Relaxed structures from a DFT study of these cases:
- HfCl4 adsorbed on a full inhibitor layer of butanoic acid (bound by nPrCOOH + NH2* → C4H7O2* + NH3; 4.3 per nm²) on amorphous Si3N4 with 4.3 NH2 and 4.3 NH per nm²
- the reaction N-H* + HfCl4 → N-HfCl3* + HCl at a full inhibitor layer of butanoic acid (bound by nPrCOOH + NH2* → C4H7O2* + NH3; 4.3 per nm²) on amorphous Si3N4 with 4.3 NH2 and 4.3 NH per nm²
- the reaction [C4H7O2]* + HfCl4 → Cl* + [C4H7O2]HfCl3 at a full inhibitor layer of butanoic acid (bound by nPrCOOH + NH2* → C4H7O2* + NH3; 4.3 per nm²) on amorphous Si3N4 with 4.3 NH2 and 4.3 NH per nm²
- HfCl4 adsorbed on a full inhibitor layer of butanoic acid (bound by nPrCOOH + NH2* → C4H7O2* + NH3; 4.3 per nm²), less one molecule per cell, on amorphous Si3N4 with 4.3 NH2 and 4.3 NH per nm²
- the reaction N-H* + HfCl4 → N-HfCl3* + HCl at a full inhibitor layer of butanoic acid (bound by nPrCOOH + NH2* → C4H7O2* + NH3; 4.3 per nm²), less one molecule per cell, on amorphous Si3N4 with 4.3 NH2 and 4.3 NH per nm²
- the reaction [C4H7O2]* + HfCl4 → Cl* + [C4H7O2]HfCl3 at a full inhibitor layer of butanoic acid (bound by nPrCOOH + NH2* → C4H7O2* + NH3; 4.3 per nm²), less one molecule per cell, on amorphous Si3N4 with 4.3 NH2 and 4.3 NH per nm²

They can include metastable forms and reference structures, such as a clean host or a free molecule. Learned potentials proposed many of the starting structures, and made any amorphous part.

A slab (C16Cl4H48HfN42O8Si31), relaxed in r2SCAN+rVV10 with the first 39 atoms held:
150
Lattice="10.7284 0 0 0.5929 10.8538 0 0 0 27.5" pbc="T T F"
H 2.188 4.547 6
H 5.754 2.33 6.18
H 10.494 4.261 6.169
H 3.997 7.335 6.398
H 6.981 8.052 6.417
H 3.483 2.948 6.589
H 6.258 10.457 6.727
H 5.228 4.859 6.786
Si 1.007 4.577 6.898
H 1.956 8.568 7.009
H 10.335 1.802 7.178
N 3.734 6.919 7.282
Si 5.192 1.868 7.478
N 3.711 2.662 7.536
N 8.811 6.255 7.483
H 2.967 10.382 7.474
N 5.474 0.144 7.553
H 8.732 0.884 7.605
H 11.187 8.916 7.608
N 0.959 6.191 7.706
Si 7.428 7.49 7.714
N 8.138 0.096 7.828
Si 4.791 5.75 7.882
Si 2.231 7.385 7.867
N 10.335 8.554 8.019
N 1.193 3.546 8.275
Si 10.277 6.88 8.401
N 3.258 10.443 8.433
Si 10.619 2.415 8.501
N 6.178 6.616 8.522
Si 6.697 0.455 8.707
N 6.376 2.136 8.839
Si 2.889 3.427 8.774
Si 9.291 9.658 8.783
Si 8.696 4.95 8.914
N 7.897 8.588 8.904
N 9.094 3.269 8.985
N 3.942 4.813 9.137
N 2.371 7.853 9.543
Si 2.268 0.798 9.611
N 0.546 1.138 9.556
Si 3.484 9.259 9.633
Si 7.498 3.032 9.829
N 9.8 5.963 9.786
N 7.27 4.74 9.881
N 3.082 2.268 10.002
N 4.98 8.638 10.022
Si 6.639 8.921 10.038
Si 6.422 6.197 10.217
N 7.103 10.535 10.346
N 9.642 10.53 10.307
Si 3.926 5.09 10.828
N 3.431 10.565 10.802
Si 10.528 0.254 10.881
Si 1.958 7.073 11.112
N 7.026 7.594 11.099
N 5.008 6.284 11.234
N 2.3 5.342 11.294
N 7.782 2.456 11.444
Si 10.022 5.752 11.45
Si 8.429 10.34 11.512
Si 3.666 2.454 11.622
N 4.653 3.796 11.632
Si 4.709 7.935 11.633
N 0.969 9.67 11.59
N 10.517 4.113 11.809
N 11.102 7.053 11.761
N 3.039 7.993 12.143
N 4.746 1.267 12.22
Si 4.388 10.702 12.248
N 10.488 1.355 12.252
Si 9.422 2.773 12.296
Si 1.432 4.237 12.33
N 8.959 8.863 12.344
Si 10.635 8.578 12.436
Si 6.456 1.753 12.492
N 8.68 5.994 12.477
Si 7.941 7.503 12.511
N 2.215 2.698 12.573
H 4.93 4.105 12.561
N 5.273 9.276 12.609
Si 2.137 9.354 12.835
N 7.388 0.396 12.894
Si 1.278 1.367 13.151
H 8.6 5.348 13.258
N 2.936 10.833 13.292
H 5.604 9.14 13.555
O 6.304 2.885 13.72
H 7.915 10.751 13.77
N 9.063 3.233 13.91
O 1.275 4.831 13.917
O 7.049 7.612 13.94
N 0.859 8.835 13.863
O 3.475 5.008 14.305
H 9.857 3.635 14.394
H 8.636 2.546 14.516
O 0.759 1.679 14.736
C 2.338 4.987 14.727
H 0.887 8.219 14.659
C 6.037 2.563 15.005
H 3.288 1.266 15.094
C 7.73 7.626 15.121
O 8.911 7.381 15.174
O 5.844 1.419 15.353
H 5.425 4.53 15.419
H 3.948 9.588 15.783
C 1.329 1.51 15.897
C 6.056 3.769 15.892
H 7.081 4.163 15.851
H 0.438 6.634 15.857
Cl 9.476 10.711 15.946
C 2.808 1.456 16.05
H 2.064 7.288 16.143
H 6.516 9.03 16.1
C 1.957 5.142 16.17
H 5.956 7.38 16.236
C 6.86 8.001 16.28
H 3.09 2.473 16.352
H 1.22 4.376 16.436
C 1.346 6.521 16.456
H 2.397 9.755 16.614
C 3.48 9.872 16.73
H 2.856 4.997 16.774
O 0.609 1.456 16.902
C 3.253 0.449 17.112
H 4.334 0.55 17.223
H 4.623 3.09 17.341
C 5.636 3.5 17.326
H 3.806 9.17 17.499
C 7.553 7.904 17.629
H 8.411 8.58 17.633
H 6.273 2.728 17.758
Cl 9.262 3.399 17.808
H 5.06 5.548 17.754
H 7.96 6.896 17.753
Hf 9.462 1.037 17.88
C 1.008 6.704 17.928
H 2.796 0.705 18.071
H 0.575 7.689 18.106
C 5.689 4.758 18.176
H 6.708 5.141 18.238
H 11.013 5.953 18.254
H 1.899 6.611 18.554
H 6.215 9.26 18.656
H 5.764 7.557 18.811
C 6.609 8.249 18.771
Cl 7.435 0.692 19.022
H 5.345 4.565 19.194
Cl 0.635 10.686 19.402
H 7.123 8.207 19.732

A slab (C16H48N42O8Si31), relaxed in r2SCAN+rVV10 with the first 39 atoms held:
145
Lattice="10.7284 0 0 0.5929 10.8538 0 0 0 27.5" pbc="T T F"
H 2.188 4.547 6
H 5.754 2.33 6.18
H 10.494 4.261 6.169
H 3.997 7.335 6.398
H 6.981 8.052 6.417
H 3.483 2.948 6.589
H 6.258 10.457 6.727
H 5.228 4.859 6.786
Si 1.007 4.577 6.898
H 1.956 8.568 7.009
H 10.335 1.802 7.178
N 3.734 6.919 7.282
Si 5.192 1.868 7.478
N 3.711 2.662 7.536
N 8.811 6.255 7.483
H 2.967 10.382 7.474
N 5.474 0.144 7.553
H 8.732 0.884 7.605
H 11.187 8.916 7.608
N 0.959 6.191 7.706
Si 7.428 7.49 7.714
N 8.138 0.096 7.828
Si 4.791 5.75 7.882
Si 2.231 7.385 7.867
N 10.335 8.554 8.019
N 1.193 3.546 8.275
Si 10.277 6.88 8.401
N 3.258 10.443 8.433
Si 10.619 2.415 8.501
N 6.178 6.616 8.522
Si 6.697 0.455 8.707
N 6.376 2.136 8.839
Si 2.889 3.427 8.774
Si 9.291 9.658 8.783
Si 8.696 4.95 8.914
N 7.897 8.588 8.904
N 9.094 3.269 8.985
N 3.942 4.813 9.137
N 2.371 7.853 9.543
Si 2.265 0.798 9.611
N 0.545 1.14 9.554
Si 3.481 9.26 9.633
Si 7.496 3.032 9.83
N 9.802 5.96 9.788
N 7.27 4.739 9.882
N 3.083 2.266 9.998
N 4.978 8.641 10.026
Si 6.638 8.918 10.038
Si 6.419 6.196 10.215
N 7.102 10.533 10.344
N 9.642 10.533 10.307
Si 3.928 5.089 10.829
N 3.423 10.564 10.803
Si 10.527 0.264 10.885
Si 1.958 7.074 11.112
N 7.032 7.588 11.089
N 5.005 6.287 11.234
N 2.302 5.344 11.293
N 7.775 2.457 11.448
Si 10.029 5.752 11.454
Si 8.429 10.339 11.507
Si 3.663 2.454 11.619
N 4.657 3.794 11.632
Si 4.698 7.937 11.634
N 0.966 9.675 11.587
N 10.524 4.118 11.83
N 11.102 7.058 11.758
N 3.031 7.996 12.148
N 4.743 1.262 12.21
Si 4.376 10.703 12.249
N 10.488 1.36 12.252
Si 9.424 2.771 12.302
Si 1.444 4.237 12.338
N 8.952 8.862 12.341
Si 10.631 8.583 12.428
Si 6.449 1.742 12.484
N 8.695 6.002 12.492
Si 7.939 7.5 12.502
N 2.22 2.698 12.57
H 4.911 4.105 12.567
N 5.271 9.277 12.608
Si 2.128 9.366 12.837
N 7.395 0.395 12.894
Si 1.272 1.382 13.189
H 8.585 5.33 13.248
N 2.935 10.836 13.298
H 5.538 9.13 13.572
H 7.863 10.719 13.745
O 6.278 2.834 13.75
N 9.037 3.241 13.911
O 1.334 4.863 13.92
O 7.02 7.589 13.917
N 0.842 8.849 13.862
O 3.548 5.014 14.256
H 9.866 3.553 14.405
H 8.607 2.531 14.489
H 0.875 8.22 14.647
O 0.731 1.745 14.713
C 2.416 5.036 14.696
C 6.086 2.46 15.028
H 3.222 1.355 15.144
C 7.648 7.687 15.114
O 8.839 7.523 15.235
O 5.946 1.301 15.359
H 5.287 4.299 15.638
H 7.024 4.196 15.722
H 0.453 6.62 15.801
H 3.627 9.679 15.832
C 1.272 1.835 15.948
H 6.205 8.979 15.946
C 6.107 3.639 15.951
C 2.759 1.616 16.093
C 2.078 5.252 16.145
H 2.023 7.398 16.072
H 5.906 7.285 16.236
C 6.702 8.04 16.224
H 3.175 2.576 16.417
C 1.368 6.584 16.399
H 1.428 4.438 16.48
H 2.07 10.034 16.574
H 3.011 5.208 16.711
C 3.149 10.023 16.753
O 0.557 2.113 16.877
C 3.065 0.55 17.149
H 4.149 0.525 17.287
C 6.027 3.287 17.426
H 8.156 8.94 17.507
H 3.35 9.291 17.539
H 5.101 2.743 17.625
C 7.377 8.176 17.578
H 6.841 2.602 17.679
H 7.891 7.242 17.818
C 1.022 6.772 17.868
H 0.528 7.732 18.029
H 2.616 0.857 18.097
H 7.04 5.067 18.133
H 5.285 5.224 18.067
H 0.35 5.984 18.213
C 6.101 4.533 18.297
H 1.919 6.744 18.492
H 5.887 9.484 18.455
C 6.381 8.533 18.671
H 5.605 7.769 18.763
H 6.039 4.288 19.358
H 6.873 8.626 19.64

A slab (C16H48N42O8Si31), relaxed in r2SCAN+rVV10 with the first 39 atoms held:
145
Lattice="10.7284 0 0 0.5929 10.8538 0 0 0 27.5" pbc="T T F"
H 2.188 4.547 6
H 5.754 2.33 6.18
H 10.494 4.261 6.169
H 3.997 7.335 6.398
H 6.981 8.052 6.417
H 3.483 2.948 6.589
H 6.258 10.457 6.727
H 5.228 4.859 6.786
Si 1.007 4.577 6.898
H 1.956 8.568 7.009
H 10.335 1.802 7.178
N 3.734 6.919 7.282
Si 5.192 1.868 7.478
N 3.711 2.662 7.536
N 8.811 6.255 7.483
H 2.967 10.382 7.474
N 5.474 0.144 7.553
H 8.732 0.884 7.605
H 11.187 8.916 7.608
N 0.959 6.191 7.706
Si 7.428 7.49 7.714
N 8.138 0.096 7.828
Si 4.791 5.75 7.882
Si 2.231 7.385 7.867
N 10.335 8.554 8.019
N 1.193 3.546 8.275
Si 10.277 6.88 8.401
N 3.258 10.443 8.433
Si 10.619 2.415 8.501
N 6.178 6.616 8.522
Si 6.697 0.455 8.707
N 6.376 2.136 8.839
Si 2.889 3.427 8.774
Si 9.291 9.658 8.783
Si 8.696 4.95 8.914
N 7.897 8.588 8.904
N 9.094 3.269 8.985
N 3.942 4.813 9.137
N 2.371 7.853 9.543
Si 2.266 0.798 9.614
N 0.547 1.143 9.559
Si 3.478 9.262 9.637
Si 7.491 3.034 9.835
N 9.802 5.96 9.785
N 7.269 4.741 9.881
N 3.09 2.264 9.992
N 4.976 8.645 10.029
Si 6.635 8.92 10.036
Si 6.418 6.197 10.216
N 7.107 10.531 10.34
N 9.649 10.533 10.302
Si 3.93 5.086 10.829
N 3.413 10.563 10.812
Si 10.527 0.271 10.892
Si 1.961 7.07 11.108
N 7.024 7.592 11.094
N 5.004 6.288 11.233
N 2.301 5.34 11.277
Si 10.028 5.75 11.448
N 7.759 2.468 11.463
Si 8.437 10.328 11.497
Si 3.666 2.451 11.613
N 4.658 3.794 11.642
Si 4.7 7.938 11.636
N 0.961 9.688 11.614
N 10.523 4.114 11.818
N 11.104 7.055 11.751
N 3.029 7.996 12.146
N 4.743 1.253 12.186
N 10.475 1.371 12.257
Si 9.413 2.782 12.3
Si 1.444 4.232 12.322
N 8.963 8.853 12.328
Si 4.37 10.702 12.263
Si 10.636 8.573 12.429
Si 6.443 1.717 12.487
N 8.684 5.99 12.472
Si 7.947 7.496 12.496
N 2.216 2.695 12.551
H 4.886 4.11 12.583
N 5.265 9.274 12.618
Si 2.131 9.362 12.849
N 7.404 0.376 12.881
Si 1.266 1.392 13.181
H 8.608 5.333 13.246
N 2.931 10.839 13.319
H 5.547 9.137 13.58
H 7.846 10.688 13.72
O 6.247 2.718 13.834
N 9.022 3.284 13.896
O 1.33 4.897 13.882
O 7.087 7.63 13.948
N 0.849 8.808 13.875
O 3.541 5.178 14.17
H 9.846 3.533 14.432
H 8.429 2.692 14.458
C 2.41 5.231 14.604
H 0.907 8.104 14.595
O 0.759 1.704 14.733
C 5.837 2.185 15.007
O 8.979 7.467 15.149
C 7.804 7.745 15.092
H 3.544 7.844 15.089
O 5.686 0.992 15.163
C 1.593 1.608 15.804
H 4.703 3.753 15.766
O 2.547 2.33 15.944
H 6.35 9.071 15.88
H 6.421 3.968 15.982
C 2.059 5.641 16.01
H 1.099 6.165 16.001
C 5.618 3.226 16.059
C 3.275 7.863 16.149
H 1.64 10.482 16.123
C 6.982 8.252 16.243
H 2.332 8.403 16.253
H 9.336 9.784 16.296
H 1.883 4.695 16.537
H 6.294 7.443 16.517
H 4.101 5.923 16.589
C 1.155 0.525 16.743
C 3.15 6.449 16.7
H 4.036 8.436 16.68
H 7.964 10.775 16.817
H 0.134 0.765 17.065
C 8.63 9.961 17.112
H 4.737 1.864 17.444
C 7.827 8.703 17.426
H 3.107 0.205 17.549
C 5.494 2.65 17.46
H 6.438 2.171 17.741
H 8.497 7.89 17.716
H 2.932 6.488 17.772
C 2.085 0.305 17.925
H 9.201 10.287 17.984
H 4.142 4.139 18.253
H 7.162 8.891 18.273
H 2.421 10.204 18.394
H 2.282 2.38 18.512
C 5.121 3.712 18.482
H 5.845 4.532 18.492
C 2.014 1.422 18.959
H 1.004 1.508 19.369
H 5.074 3.296 19.489
H 2.696 1.238 19.79

A slab (C16H48N42O8Si31), relaxed in r2SCAN+rVV10 with the first 39 atoms held:
145
Lattice="10.7284 0 0 0.5929 10.8538 0 0 0 27.5" pbc="T T F"
H 2.188 4.547 6
H 5.754 2.33 6.18
H 10.494 4.261 6.169
H 3.997 7.335 6.398
H 6.981 8.052 6.417
H 3.483 2.948 6.589
H 6.258 10.457 6.727
H 5.228 4.859 6.786
Si 1.007 4.577 6.898
H 1.956 8.568 7.009
H 10.335 1.802 7.178
N 3.734 6.919 7.282
Si 5.192 1.868 7.478
N 3.711 2.662 7.536
N 8.811 6.255 7.483
H 2.967 10.382 7.474
N 5.474 0.144 7.553
H 8.732 0.884 7.605
H 11.187 8.916 7.608
N 0.959 6.191 7.706
Si 7.428 7.49 7.714
N 8.138 0.096 7.828
Si 4.791 5.75 7.882
Si 2.231 7.385 7.867
N 10.335 8.554 8.019
N 1.193 3.546 8.275
Si 10.277 6.88 8.401
N 3.258 10.443 8.433
Si 10.619 2.415 8.501
N 6.178 6.616 8.522
Si 6.697 0.455 8.707
N 6.376 2.136 8.839
Si 2.889 3.427 8.774
Si 9.291 9.658 8.783
Si 8.696 4.95 8.914
N 7.897 8.588 8.904
N 9.094 3.269 8.985
N 3.942 4.813 9.137
N 2.371 7.853 9.543
Si 2.26 0.795 9.616
N 0.541 1.151 9.575
Si 3.476 9.263 9.641
Si 7.489 3.031 9.846
N 9.804 5.953 9.782
N 7.274 4.742 9.894
N 3.09 2.259 9.98
N 4.976 8.65 10.035
Si 6.634 8.921 10.033
Si 6.415 6.198 10.213
N 7.111 10.528 10.338
N 9.649 10.533 10.31
Si 3.936 5.086 10.829
N 3.4 10.561 10.817
Si 10.521 0.28 10.91
Si 1.973 7.066 11.1
N 7.024 7.589 11.086
N 5.004 6.291 11.234
N 2.307 5.337 11.271
Si 10.042 5.747 11.446
N 7.752 2.463 11.481
Si 8.434 10.322 11.503
Si 3.678 2.45 11.589
N 4.67 3.793 11.632
Si 4.707 7.942 11.644
N 0.951 9.694 11.625
N 0.386 7.054 11.722
N 10.526 4.108 11.822
N 4.746 1.245 12.138
N 3.033 7.996 12.143
N 10.476 1.371 12.296
Si 9.409 2.784 12.317
Si 1.453 4.231 12.316
N 8.963 8.837 12.332
Si 4.362 10.707 12.269
Si 10.638 8.558 12.411
Si 6.439 1.685 12.504
N 2.234 2.699 12.532
N 8.741 6.028 12.513
Si 7.93 7.497 12.496
H 4.891 4.103 12.577
N 5.263 9.281 12.627
Si 2.128 9.358 12.847
N 7.397 0.347 12.896
Si 1.287 1.416 13.208
H 8.525 5.28 13.17
N 2.913 10.84 13.329
H 5.537 9.197 13.597
H 7.822 10.61 13.709
O 6.196 2.626 13.9
N 8.97 3.32 13.882
O 1.342 4.938 13.859
O 7.024 7.437 13.904
N 0.859 8.746 13.863
O 3.553 5.16 14.187
H 8.241 2.88 14.422
H 9.721 3.657 14.47
H 0.985 7.993 14.523
C 2.414 5.265 14.592
O 0.959 2.015 14.715
H 9.643 0.354 14.901
O 5.243 0.852 14.909
C 5.523 2.028 14.924
H 3.642 7.815 15.003
C 7.268 8.028 15.096
O 7.686 9.157 15.193
H 9.553 6.486 15.301
H 7.408 5.231 15.351
H 4.88 3.913 15.637
H 0.873 10.537 15.72
C 10.23 0.447 15.824
C 0.188 1.776 15.799
H 1.111 6.295 15.92
C 2.046 5.732 15.974
C 5.213 2.959 16.055
C 3.367 7.903 16.058
H 2.466 8.517 16.124
H 7.484 0.802 16.183
C 7.708 5.813 16.227
C 9.216 6.017 16.232
H 5.859 6.912 16.183
C 6.928 7.13 16.249
H 9.746 5.068 16.335
H 3.241 2.26 16.522
H 1.788 4.818 16.527
H 6.166 3.162 16.559
H 4.066 5.945 16.638
H 4.162 8.45 16.569
O 10.851 2.621 16.658
C 3.141 6.526 16.673
C 8.103 1.066 17.043
H 8.356 2.127 16.999
C 4.205 2.364 17.03
C 9.365 0.214 17.053
H 7.41 5.234 17.106
H 9.523 6.661 17.061
H 9.678 10.012 17.076
H 7.114 7.688 17.168
H 4.524 1.351 17.287
H 2.877 6.63 17.729
H 7.501 0.901 17.939
H 9.953 0.42 17.951
H 3.711 4.212 18.065
C 4.049 3.2 18.292
H 4.999 3.281 18.828
H 3.319 2.754 18.968

A slab (C16H48N42O8Si31), relaxed in r2SCAN+rVV10 with the first 39 atoms held:
145
Lattice="10.7284 0 0 0.5929 10.8538 0 0 0 27.5" pbc="T T F"
H 2.188 4.547 6
H 5.754 2.33 6.18
H 10.494 4.261 6.169
H 3.997 7.335 6.398
H 6.981 8.052 6.417
H 3.483 2.948 6.589
H 6.258 10.457 6.727
H 5.228 4.859 6.786
Si 1.007 4.577 6.898
H 1.956 8.568 7.009
H 10.335 1.802 7.178
N 3.734 6.919 7.282
Si 5.192 1.868 7.478
N 3.711 2.662 7.536
N 8.811 6.255 7.483
H 2.967 10.382 7.474
N 5.474 0.144 7.553
H 8.732 0.884 7.605
H 11.187 8.916 7.608
N 0.959 6.191 7.706
Si 7.428 7.49 7.714
N 8.138 0.096 7.828
Si 4.791 5.75 7.882
Si 2.231 7.385 7.867
N 10.335 8.554 8.019
N 1.193 3.546 8.275
Si 10.277 6.88 8.401
N 3.258 10.443 8.433
Si 10.619 2.415 8.501
N 6.178 6.616 8.522
Si 6.697 0.455 8.707
N 6.376 2.136 8.839
Si 2.889 3.427 8.774
Si 9.291 9.658 8.783
Si 8.696 4.95 8.914
N 7.897 8.588 8.904
N 9.094 3.269 8.985
N 3.942 4.813 9.137
N 2.371 7.853 9.543
Si 2.263 0.798 9.613
N 0.544 1.145 9.563
Si 3.48 9.26 9.635
Si 7.491 3.034 9.837
N 9.8 5.962 9.786
N 7.271 4.741 9.885
N 3.084 2.266 9.996
N 4.978 8.642 10.025
Si 6.637 8.917 10.038
Si 6.419 6.198 10.215
N 7.108 10.53 10.341
N 9.649 10.532 10.305
Si 3.928 5.089 10.829
N 3.414 10.562 10.806
Si 10.526 0.271 10.898
Si 1.96 7.071 11.106
N 7.033 7.586 11.091
N 5.005 6.289 11.232
N 2.299 5.34 11.276
N 7.755 2.468 11.467
Si 10.03 5.751 11.451
Si 8.437 10.322 11.5
Si 3.664 2.455 11.614
N 4.655 3.799 11.646
Si 4.698 7.938 11.634
N 0.962 9.685 11.61
N 11.105 7.06 11.749
N 10.519 4.106 11.799
N 3.03 7.996 12.144
N 4.744 1.256 12.178
N 10.478 1.368 12.27
Si 9.413 2.783 12.304
Si 1.436 4.231 12.317
N 8.962 8.85 12.336
Si 4.373 10.705 12.251
Si 10.637 8.575 12.435
Si 6.445 1.71 12.488
N 8.708 6.004 12.502
Si 7.943 7.493 12.505
N 2.221 2.699 12.567
H 4.888 4.118 12.584
N 5.267 9.28 12.603
Si 2.136 9.364 12.842
N 7.401 0.37 12.883
Si 1.271 1.387 13.195
H 8.596 5.31 13.242
N 2.938 10.84 13.31
H 5.547 9.14 13.563
H 7.869 10.688 13.729
O 6.237 2.693 13.851
N 9.008 3.306 13.888
O 1.275 4.932 13.851
O 7.025 7.605 13.914
N 0.858 8.825 13.875
O 3.468 5.245 14.203
H 8.348 2.773 14.431
H 9.82 3.521 14.455
C 2.317 5.361 14.573
H 0.905 8.166 14.637
O 0.792 1.784 14.727
C 5.72 2.168 14.986
O 5.548 0.976 15.136
C 7.618 7.881 15.101
O 8.804 7.751 15.281
H 4.583 3.821 15.573
H 5.935 9.063 15.635
H 0.926 6.441 15.769
H 3.108 7.743 15.838
C 1.419 1.757 15.928
C 1.901 5.958 15.885
C 5.397 3.22 15.999
H 1.8 10.489 15.95
H 2.849 0.235 16.053
H 6.247 3.91 16.055
C 6.632 8.373 16.124
C 1.83 0.396 16.428
H 6.021 7.512 16.426
O 1.578 2.778 16.549
H 1.714 5.098 16.54
H 3.898 6.347 16.536
C 2.944 6.88 16.496
H 7.902 9.87 16.97
H 4.231 1.92 17.231
C 7.274 9.047 17.325
C 5.019 2.664 17.361
H 5.876 2.134 17.789
H 7.943 8.344 17.827
H 5.56 10.287 17.783
C 1.777 0.302 17.948
H 3.625 4.215 17.92
C 2.536 7.344 17.886
H 1.603 7.913 17.856
H 11.084 10.356 18.05
H 10.578 1.26 18.205
C 4.538 3.756 18.305
H 3.3 7.979 18.335
C 6.22 9.576 18.287
H 2.865 10.233 18.256
H 2.345 1.13 18.379
H 5.29 4.542 18.426
C 0.346 0.325 18.472
H 2.379 6.489 18.549
H 5.603 8.764 18.681
H 6.675 10.088 19.136
H 4.315 3.355 19.295
H 0.318 0.232 19.559

A slab (C16Cl4H48HfN42O8Si31), relaxed in r2SCAN+rVV10 with the first 39 atoms held:
150
Lattice="10.7284 0 0 0.5929 10.8538 0 0 0 27.5" pbc="T T F"
H 2.188 4.547 6
H 5.754 2.33 6.18
H 10.494 4.261 6.169
H 3.997 7.335 6.398
H 6.981 8.052 6.417
H 3.483 2.948 6.589
H 6.258 10.457 6.727
H 5.228 4.859 6.786
Si 1.007 4.577 6.898
H 1.956 8.568 7.009
H 10.335 1.802 7.178
N 3.734 6.919 7.282
Si 5.192 1.868 7.478
N 3.711 2.662 7.536
N 8.811 6.255 7.483
H 2.967 10.382 7.474
N 5.474 0.144 7.553
H 8.732 0.884 7.605
H 11.187 8.916 7.608
N 0.959 6.191 7.706
Si 7.428 7.49 7.714
N 8.138 0.096 7.828
Si 4.791 5.75 7.882
Si 2.231 7.385 7.867
N 10.335 8.554 8.019
N 1.193 3.546 8.275
Si 10.277 6.88 8.401
N 3.258 10.443 8.433
Si 10.619 2.415 8.501
N 6.178 6.616 8.522
Si 6.697 0.455 8.707
N 6.376 2.136 8.839
Si 2.889 3.427 8.774
Si 9.291 9.658 8.783
Si 8.696 4.95 8.914
N 7.897 8.588 8.904
N 9.094 3.269 8.985
N 3.942 4.813 9.137
N 2.371 7.853 9.543
Si 2.263 0.79 9.622
N 0.548 1.156 9.573
Si 3.481 9.256 9.631
N 9.799 5.966 9.788
Si 7.488 3.035 9.877
N 7.271 4.747 9.882
N 3.094 2.252 9.985
N 4.971 8.634 10.007
Si 6.622 8.929 10.02
Si 6.413 6.198 10.219
N 7.095 10.535 10.324
N 9.641 10.569 10.289
Si 3.944 5.063 10.826
N 3.399 10.541 10.829
Si 10.5 0.319 10.899
Si 1.993 7.032 11.076
N 6.953 7.624 11.133
N 2.304 5.313 11.232
N 4.999 6.272 11.226
Si 10.027 5.736 11.447
N 7.752 2.524 11.545
Si 8.418 10.321 11.473
Si 3.685 2.442 11.597
N 4.692 3.771 11.614
Si 4.754 7.927 11.636
N 0.943 9.714 11.599
N 0.412 7.032 11.737
N 10.532 4.121 11.841
N 3.038 7.98 12.116
N 4.748 1.245 12.174
N 8.992 8.823 12.21
N 10.473 1.384 12.295
Si 1.462 4.238 12.318
Si 10.631 8.548 12.297
Si 4.386 10.704 12.282
Si 9.409 2.802 12.402
N 8.664 5.994 12.442
N 2.232 2.699 12.539
Si 7.945 7.513 12.504
Si 6.453 1.686 12.564
H 4.938 4.087 12.551
N 5.212 9.264 12.65
Si 2.19 9.379 12.726
N 7.308 0.264 12.852
Si 1.284 1.409 13.194
H 8.564 5.39 13.253
N 2.902 10.837 13.316
H 5.827 9.232 13.452
H 7.77 0.065 13.751
O 1.419 4.998 13.841
N 0.883 8.716 13.838
O 3.642 5.269 13.856
O 6.177 2.54 13.983
N 9.169 3.29 14.037
O 7.16 7.731 13.957
H 9.901 4.013 14.121
C 2.567 5.463 14.379
H 1.005 7.869 14.384
H 11.116 9.441 14.441
O 0.954 1.942 14.724
C 5.375 1.938 14.933
O 9.165 7.534 14.945
C 8.001 7.838 15.047
O 5.35 0.74 15.069
H 3.593 7.924 15.115
H 3.507 2.764 15.223
Cl 9.839 10.739 15.208
H 4.806 3.911 15.507
C 4.497 2.887 15.691
C 2.408 6.21 15.664
H 1.42 6.677 15.728
H 4.5 6.618 15.828
C 3.562 7.173 15.915
C 0.738 1.553 15.963
Cl 7.082 4.937 16.024
H 7.079 9.441 15.994
H 1.95 10.418 16.005
Hf 8.851 3.311 16.064
H 2.633 0.712 16.249
C 7.32 8.397 16.244
H 6.362 7.88 16.354
C 1.603 0.487 16.542
H 2.369 5.448 16.452
O 10.645 2.174 16.634
Cl 10.235 4.999 16.98
C 4.405 2.587 17.187
H 4.209 1.523 17.339
C 3.462 7.853 17.271
H 9.089 8.868 17.332
H 2.364 3.341 17.425
H 2.498 8.351 17.395
H 4.246 8.603 17.392
Cl 7.721 1.869 17.545
C 8.157 8.327 17.508
H 5.378 2.782 17.637
H 8.421 7.284 17.704
H 3.637 4.495 17.843
C 3.355 3.44 17.88
C 1.448 0.306 18.048
H 0.676 9.47 17.995
H 10.008 0.17 18.149
H 3.562 7.131 18.085
H 2.904 10.588 18.4
H 1.507 1.285 18.531
H 7.152 9.97 18.502
C 0.751 10.458 18.457
C 7.416 8.926 18.694
H 3.263 3.169 18.933
H 6.493 8.377 18.902
H 0.714 10.326 19.539
H 8.028 8.898 19.597
